Relaxed structures: R-3m Sb2Te3(0001) on Pna21 ZnSiN2(010)

5 cells of Sb2Te3(0001) on 3 of ZnSiN2(010), with [10-10] along [101]; the film is strained by +2.4% and −3.2% in the plane and +0.4% along its normal. The learned potential PET-MAD placed the film on the substrate, for up to three pairs of terminations. DFT then relaxed up to 6 Å on each side of the interface, with the rest of the substrate held and the rest of the film rigid, and the same atoms of each slab alone.

The interface (72 N, 30 Sb, 36 Si, 45 Te and 36 Zn atoms), relaxed in r2SCAN+rVV10:
219
Lattice="5.0186 5.2289 0 -10.0373 5.2289 0 0 0 61.44" pbc="T T F"
N -1.998 2.119 6.651
N -7.016 7.347 6.651
N -1.998 7.348 6.651
Zn -0.121 2.077 6.943
Zn -5.139 7.306 6.943
Zn -0.121 7.306 6.943
N -9.238 5.558 7.05
N -4.219 5.558 7.05
N 0.799 5.558 7.05
Si -7.613 5.904 7.157
Si -2.594 5.904 7.157
Si 2.425 5.904 7.157
N -6.742 4.924 8.241
N -1.723 4.924 8.241
N 3.295 4.924 8.241
Zn -2.519 3.094 8.333
Zn 2.499 3.094 8.333
Zn -2.519 8.322 8.333
Si -5.001 4.845 8.405
Si 0.018 4.845 8.405
Si -5.001 10.074 8.405
N -4.539 3.181 8.58
N 0.479 3.181 8.58
N -4.539 8.41 8.58
N 0.472 0.561 9.821
N -4.547 5.79 9.821
N 0.472 5.79 9.821
Si -0.008 2.239 9.978
Zn -7.528 5.676 10.022
Zn -2.51 5.676 10.022
Zn 2.509 5.676 10.022
Si -5.027 7.468 9.978
Si -0.008 7.468 9.978
N -1.747 2.33 10.125
N -6.765 7.559 10.125
N -1.747 7.559 10.125
N -4.253 2.91 11.376
N 0.766 2.91 11.376
N -4.253 8.138 11.376
Si -2.514 2.994 11.53
Si 2.505 2.994 11.53
Zn -5.019 4.793 11.538
Zn 0 4.793 11.538
Si -2.514 8.223 11.53
Zn -5.019 10.021 11.538
N -7.052 4.665 11.701
N -2.033 4.665 11.701
N 2.985 4.665 11.701
N -2.033 2.051 12.927
N -7.052 7.28 12.927
N -2.033 7.28 12.927
Zn 0 2.178 13.098
Si -7.531 5.609 13.094
Si -2.513 5.609 13.094
Si 2.506 5.609 13.094
Zn -5.018 7.407 13.098
Zn 0 7.407 13.098
N -9.267 5.52 13.258
N -4.248 5.52 13.258
N 0.771 5.52 13.258
N -6.757 4.938 14.492
N -1.739 4.938 14.492
N 3.28 4.938 14.492
Zn -2.509 3.051 14.652
Zn 2.51 3.051 14.652
Si -5.022 4.849 14.656
Si -0.003 4.849 14.656
Zn -2.509 8.28 14.652
Si -5.022 10.078 14.656
N -4.543 3.178 14.823
N 0.476 3.178 14.823
N -4.543 8.407 14.823
N 0.476 0.563 16.049
N -4.543 5.792 16.049
N 0.476 5.792 16.049
Si -0.003 2.235 16.216
Zn -7.528 5.665 16.22
Zn -2.509 5.665 16.22
Zn 2.51 5.665 16.22
Si -5.022 7.463 16.216
Si -0.003 7.463 16.216
N -1.739 2.323 16.38
N -6.757 7.552 16.38
N -1.739 7.552 16.38
N -4.248 2.906 17.614
N 0.771 2.906 17.614
N -4.248 8.134 17.614
Si -2.513 2.994 17.778
Si 2.506 2.994 17.778
Zn -5.018 4.792 17.774
Zn 0 4.792 17.774
Si -2.513 8.223 17.778
Zn -5.018 10.021 17.774
N -7.052 4.665 17.945
N -2.033 4.665 17.945
N 2.985 4.665 17.945
N -2.031 2.05 19.172
N -7.047 7.275 19.164
N -2.03 7.278 19.169
Zn -0.001 2.176 19.338
Si -7.532 5.604 19.342
Si -2.511 5.607 19.343
Si 2.505 5.607 19.343
Zn -5.014 7.404 19.339
Zn 0 7.405 19.338
N -9.27 5.522 19.501
N -4.248 5.52 19.497
N 0.769 5.521 19.502
N -6.758 4.937 20.737
N -1.739 4.942 20.743
N 3.274 4.938 20.743
Zn 2.503 3.054 20.842
Zn -2.511 3.06 20.871
Si -5.023 4.848 20.898
Si -0.004 4.854 20.907
Zn -2.505 8.286 20.874
Si -5.026 10.076 20.902
N -4.546 3.17 21.05
N 0.466 3.172 21.057
N -4.541 8.402 21.051
N 0.471 0.556 22.299
N -4.531 5.79 22.291
N 0.49 5.799 22.306
Si 0.013 2.22 22.472
Zn -7.549 5.682 22.505
Zn -2.514 5.713 22.509
Zn 2.507 5.714 22.52
Si -4.988 7.455 22.465
Si 0.019 7.469 22.476
N -6.731 7.515 22.602
N -1.718 7.543 22.642
N -1.724 2.317 22.664
Si 2.438 3.265 23.674
N 0.814 2.931 23.81
N -4.225 2.988 23.814
Si -2.583 3.29 23.777
N -4.222 8.154 23.828
Si -2.577 8.455 23.81
Zn -0.074 4.721 23.985
Zn -5.136 4.761 23.978
Zn -5.072 9.959 24.02
N -7.054 4.741 24.176
N 3.035 4.71 24.173
N -1.982 4.775 24.184
Te -5.479 6.346 26.517
Te -1.574 7.42 26.507
Te 1.383 4.427 26.695
Te -9.532 5.439 26.672
Te -2.523 3.125 26.756
Sb -7.137 4.584 28.172
Sb -3.236 5.715 28.268
Sb -0.166 2.625 28.422
Sb 0.814 6.678 28.431
Sb -6.167 8.856 28.368
Te 3.105 5.884 30.289
Te -3.908 8.034 30.252
Te -4.92 3.873 30.36
Te -0.927 4.85 30.397
Te -7.887 6.956 30.354
Sb -2.576 3.036 32.323
Sb 1.438 4.082 32.323
Sb -9.602 5.128 32.323
Sb -5.588 6.173 32.323
Sb -1.573 7.219 32.323
Te -0.235 2.321 34.03
Te -7.261 4.412 34.03
Te -3.246 5.458 34.03
Te 0.769 6.504 34.03
Te -6.257 8.595 34.03
Te -4.927 3.825 37.076
Te -0.912 4.871 37.076
Te 3.103 5.917 37.076
Te -7.938 6.962 37.076
Te -3.923 8.008 37.076
Sb -2.588 3.107 38.78
Sb 1.427 4.152 38.78
Sb -9.614 5.198 38.78
Sb -5.599 6.244 38.78
Sb -1.584 7.29 38.78
Te -0.238 2.372 40.761
Te -7.264 4.464 40.761
Te -3.249 5.51 40.761
Te 0.766 6.555 40.761
Te -6.26 8.647 40.761
Sb -4.918 3.733 42.743
Sb -0.904 4.779 42.743
Sb 3.111 5.825 42.743
Sb -7.93 6.87 42.743
Sb -3.915 7.916 42.743
Te -2.577 3.018 44.45
Te 1.438 4.064 44.45
Te -9.603 5.109 44.45
Te -5.588 6.155 44.45
Te -1.573 7.201 44.45
Te -0.243 2.431 47.497
Te -7.269 4.522 47.497
Te -3.254 5.568 47.497
Te 0.761 6.614 47.497
Te -6.265 8.705 47.497
Sb -4.93 3.804 49.201
Sb -0.915 4.85 49.201
Sb 3.1 5.895 49.201
Sb -7.941 6.941 49.201
Sb -3.926 7.987 49.201
Te -2.582 3.03 51.172
Te 1.433 4.076 51.172
Te -9.608 5.121 51.172
Te -5.593 6.167 51.172
Te -1.579 7.213 51.172
Sb -0.237 2.266 53.151
Sb -7.263 4.357 53.151
Sb -3.248 5.403 53.151
Sb 0.767 6.449 53.151
Sb -6.26 8.54 53.151
Te -4.921 3.624 54.852
Te -0.906 4.67 54.852
Te 3.109 5.716 54.852
Te -7.932 6.761 54.852
Te -3.917 7.807 54.852

The strained slab of R-3m Sb2Te3(0001) alone (30 Sb and 45 Te atoms), relaxed in r2SCAN+rVV10:
75
Lattice="5.0186 5.2289 0 -10.0373 5.2289 0 0 0 43.2" pbc="T T F"
Te -2.562 3.235 7.51
Te 1.455 4.284 7.508
Te -9.586 5.332 7.51
Te -5.572 6.376 7.511
Te -1.559 7.419 7.508
Sb -0.218 2.507 9.207
Sb -7.246 4.595 9.207
Sb -3.23 5.643 9.209
Sb 0.782 6.687 9.207
Sb -6.241 8.782 9.208
Te -4.9 3.835 11.189
Te -0.885 4.882 11.19
Te 3.13 5.929 11.189
Te -7.911 6.973 11.189
Te -3.897 8.019 11.19
Sb -2.555 3.052 13.163
Sb 1.46 4.098 13.163
Sb -9.581 5.144 13.163
Sb -5.566 6.19 13.163
Sb -1.551 7.235 13.163
Te -0.213 2.337 14.87
Te -7.239 4.428 14.87
Te -3.224 5.474 14.87
Te 0.791 6.52 14.87
Te -6.235 8.612 14.87
Te -4.905 3.841 17.917
Te -0.89 4.887 17.917
Te 3.125 5.933 17.917
Te -7.916 6.979 17.917
Te -3.901 8.024 17.917
Sb -2.566 3.123 19.621
Sb 1.449 4.169 19.621
Sb -9.592 5.215 19.621
Sb -5.577 6.26 19.621
Sb -1.562 7.306 19.621
Te -0.216 2.389 21.602
Te -7.242 4.48 21.602
Te -3.227 5.526 21.602
Te 0.788 6.572 21.602
Te -6.238 8.663 21.602
Sb -4.897 3.749 23.584
Sb -0.882 4.795 23.584
Sb 3.133 5.841 23.584
Sb -7.908 6.887 23.584
Sb -3.893 7.933 23.584
Te -2.555 3.034 25.291
Te 1.46 4.08 25.291
Te -9.581 5.126 25.291
Te -5.566 6.171 25.291
Te -1.551 7.217 25.291
Te -0.221 2.447 28.337
Te -7.247 4.539 28.337
Te -3.232 5.584 28.337
Te 0.783 6.63 28.337
Te -6.243 8.722 28.337
Sb -4.908 3.82 30.041
Sb -0.893 4.866 30.041
Sb 3.122 5.912 30.041
Sb -7.919 6.957 30.041
Sb -3.904 8.003 30.041
Te -2.56 3.046 32.012
Te 1.454 4.092 32.012
Te -9.586 5.138 32.012
Te -5.572 6.183 32.012
Te -1.557 7.229 32.012
Sb -0.215 2.282 33.992
Sb -7.242 4.374 33.992
Sb -3.227 5.42 33.992
Sb 0.788 6.465 33.992
Sb -6.238 8.557 33.992
Te -4.899 3.64 35.692
Te -0.884 4.686 35.692
Te 3.131 5.732 35.692
Te -7.91 6.778 35.692
Te -3.896 7.824 35.692

The interface (72 N, 30 Sb, 36 Si, 45 Te and 36 Zn atoms), relaxed in r2SCAN+rVV10:
219
Lattice="5.0186 5.2289 0 -10.0373 5.2289 0 0 0 61.44" pbc="T T F"
N -4.268 2.886 6.678
N 0.751 2.887 6.678
N -4.268 8.115 6.678
Zn -5.123 4.562 6.99
Zn -0.104 4.562 6.99
Zn -5.123 9.791 6.99
N -7.034 4.673 7.063
N -2.015 4.673 7.063
N 3.003 4.673 7.063
Si -2.733 3.154 7.162
Si 2.286 3.154 7.162
Si -2.733 8.383 7.162
N -2.016 2.047 8.249
N -7.035 7.276 8.249
N -2.016 7.276 8.249
Zn -0.007 2.131 8.356
Si -7.54 5.614 8.42
Si -2.521 5.614 8.42
Si 2.498 5.614 8.42
Zn -5.026 7.36 8.356
Zn -0.007 7.36 8.356
N -9.273 5.513 8.595
N -4.255 5.513 8.595
N 0.764 5.513 8.595
N -6.764 4.958 9.843
N -1.745 4.958 9.843
N 3.273 4.958 9.843
Zn -2.512 3.071 10.031
Zn 2.506 3.071 10.031
Si -5.022 4.846 10.005
Si -0.003 4.846 10.005
Zn -2.512 8.3 10.031
Si -5.022 10.075 10.005
N -4.546 3.169 10.152
N 0.473 3.169 10.152
N -4.546 8.397 10.152
N 0.478 0.561 11.394
N -4.541 5.79 11.394
N 0.478 5.79 11.394
Si 0 2.233 11.551
Zn -7.528 5.668 11.57
Zn -2.509 5.668 11.57
Zn 2.509 5.668 11.57
Si -5.019 7.462 11.551
Si 0 7.462 11.551
N -1.739 2.323 11.718
N -6.757 7.552 11.718
N -1.739 7.552 11.718
N -4.248 2.906 12.952
N 0.771 2.906 12.952
N -4.248 8.134 12.952
Si -2.513 2.994 13.116
Si 2.506 2.994 13.116
Zn -5.018 4.792 13.112
Zn 0 4.792 13.112
Si -2.513 8.223 13.116
Zn -5.018 10.021 13.112
N -7.052 4.665 13.283
N -2.033 4.665 13.283
N 2.985 4.665 13.283
N -2.033 2.051 14.509
N -7.052 7.28 14.509
N -2.033 7.28 14.509
Zn 0 2.178 14.68
Si -7.531 5.609 14.676
Si -2.513 5.609 14.676
Si 2.506 5.609 14.676
Zn -5.018 7.407 14.68
Zn 0 7.407 14.68
N -9.267 5.52 14.84
N -4.248 5.52 14.84
N 0.771 5.52 14.84
N -6.757 4.938 16.074
N -1.739 4.938 16.074
N 3.28 4.938 16.074
Zn -2.509 3.051 16.234
Zn 2.51 3.051 16.234
Si -5.022 4.849 16.238
Si -0.003 4.849 16.238
Zn -2.509 8.28 16.234
Si -5.022 10.078 16.238
N -4.543 3.178 16.405
N 0.476 3.178 16.405
N -4.543 8.407 16.405
N 0.476 0.563 17.631
N -4.543 5.792 17.631
N 0.476 5.792 17.631
Si -0.003 2.235 17.798
Zn -7.528 5.665 17.802
Zn -2.509 5.665 17.802
Zn 2.51 5.665 17.802
Si -5.022 7.463 17.798
Si -0.003 7.463 17.798
N -1.739 2.323 17.962
N -6.757 7.552 17.962
N -1.739 7.552 17.962
N -4.248 2.905 19.198
N 0.773 2.909 19.194
N -4.25 8.132 19.2
Zn -5.022 10.014 19.347
Si -2.51 2.998 19.364
Si 2.511 2.998 19.365
Zn -5.018 4.79 19.352
Zn -0.001 4.795 19.355
Si -2.511 8.223 19.363
N -7.049 4.667 19.514
N -2.031 4.67 19.519
N 2.986 4.671 19.525
N -2.032 2.064 20.761
N -7.054 7.286 20.759
N -2.035 7.286 20.753
Zn 0.002 2.158 20.88
Si -7.534 5.609 20.905
Si -2.513 5.613 20.915
Si 2.504 5.618 20.918
Zn -5.018 7.387 20.913
Zn -0.003 7.4 20.912
N -9.274 5.498 21.065
N -4.252 5.502 21.074
N 0.766 5.518 21.071
N -6.76 4.936 22.304
N -1.736 4.942 22.313
N 3.277 4.954 22.323
Zn -2.532 3.099 22.539
Zn 2.524 3.098 22.543
Si -5.027 4.85 22.499
Si -0.005 4.872 22.499
Zn -2.521 8.306 22.527
Si -5.029 10.066 22.49
N -4.533 3.189 22.686
N 0.513 3.208 22.657
N -4.524 8.412 22.686
Si -0.208 2.092 23.721
N 0.503 0.577 23.821
N -4.526 5.779 23.855
N 0.501 5.814 23.851
Zn -7.594 5.856 23.89
Si -5.174 7.343 23.881
Si -0.189 7.359 23.87
Zn -2.585 5.792 23.975
Zn 2.435 5.817 24.003
N -1.754 2.346 24.194
N -1.802 7.532 24.172
N -6.773 7.574 24.204
Te -1.118 4.438 26.448
Te -4.919 3.276 26.488
Te -4.033 7.704 26.602
Te 3.01 5.37 26.707
Te -8.056 6.51 26.751
Sb -2.672 2.669 28.201
Sb -1.589 6.756 28.168
Sb 1.298 3.721 28.391
Sb -5.672 5.909 28.354
Sb -4.617 9.997 28.437
Te -7.372 3.963 30.328
Te -3.362 4.996 30.309
Te 0.618 6.055 30.284
Te -6.436 8.094 30.26
Te -0.382 1.833 30.395
Sb -5.063 3.151 32.307
Sb -1.048 4.197 32.307
Sb 2.967 5.243 32.307
Sb -8.074 6.288 32.307
Sb -4.059 7.334 32.307
Te -2.721 2.436 34.014
Te 1.294 3.482 34.014
Te -5.732 5.573 34.014
Te -1.718 6.619 34.014
Te -4.729 9.756 34.014
Te -0.387 1.849 37.061
Te -7.413 3.94 37.061
Te -3.398 4.986 37.061
Te 0.617 6.032 37.061
Te -6.41 8.123 37.061
Sb -5.074 3.222 38.765
Sb -1.059 4.268 38.765
Sb 2.956 5.313 38.765
Sb -8.085 6.359 38.765
Sb -4.071 7.405 38.765
Te -2.724 2.487 40.746
Te 1.291 3.533 40.746
Te -5.735 5.625 40.746
Te -1.72 6.671 40.746
Te -4.731 9.808 40.746
Sb -0.379 1.757 42.728
Sb -3.39 4.894 42.728
Sb 0.625 5.94 42.728
Sb -6.401 8.031 42.728
Sb -2.386 9.077 42.728
Te -5.063 3.133 44.435
Te -1.048 4.179 44.435
Te 2.967 5.225 44.435
Te -8.074 6.27 44.435
Te -4.059 7.316 44.435
Te -2.729 2.546 47.481
Te 1.286 3.592 47.481
Te -5.74 5.683 47.481
Te -1.726 6.729 47.481
Te -4.737 9.866 47.481
Sb -0.39 1.827 49.185
Sb -7.416 3.919 49.185
Sb -3.401 4.965 49.185
Sb 0.614 6.011 49.185
Sb -6.412 8.102 49.185
Te -5.069 3.145 51.156
Te -1.054 4.191 51.156
Te 2.961 5.237 51.156
Te -8.08 6.282 51.156
Te -4.065 7.328 51.156
Sb -2.724 2.381 53.136
Sb 1.291 3.427 53.136
Sb -5.735 5.518 53.136
Sb -1.72 6.564 53.136
Sb -4.731 9.701 53.136
Te -0.382 1.648 54.837
Te -3.393 4.785 54.837
Te 0.622 5.831 54.837
Te -6.404 7.922 54.837
Te -2.389 8.968 54.837
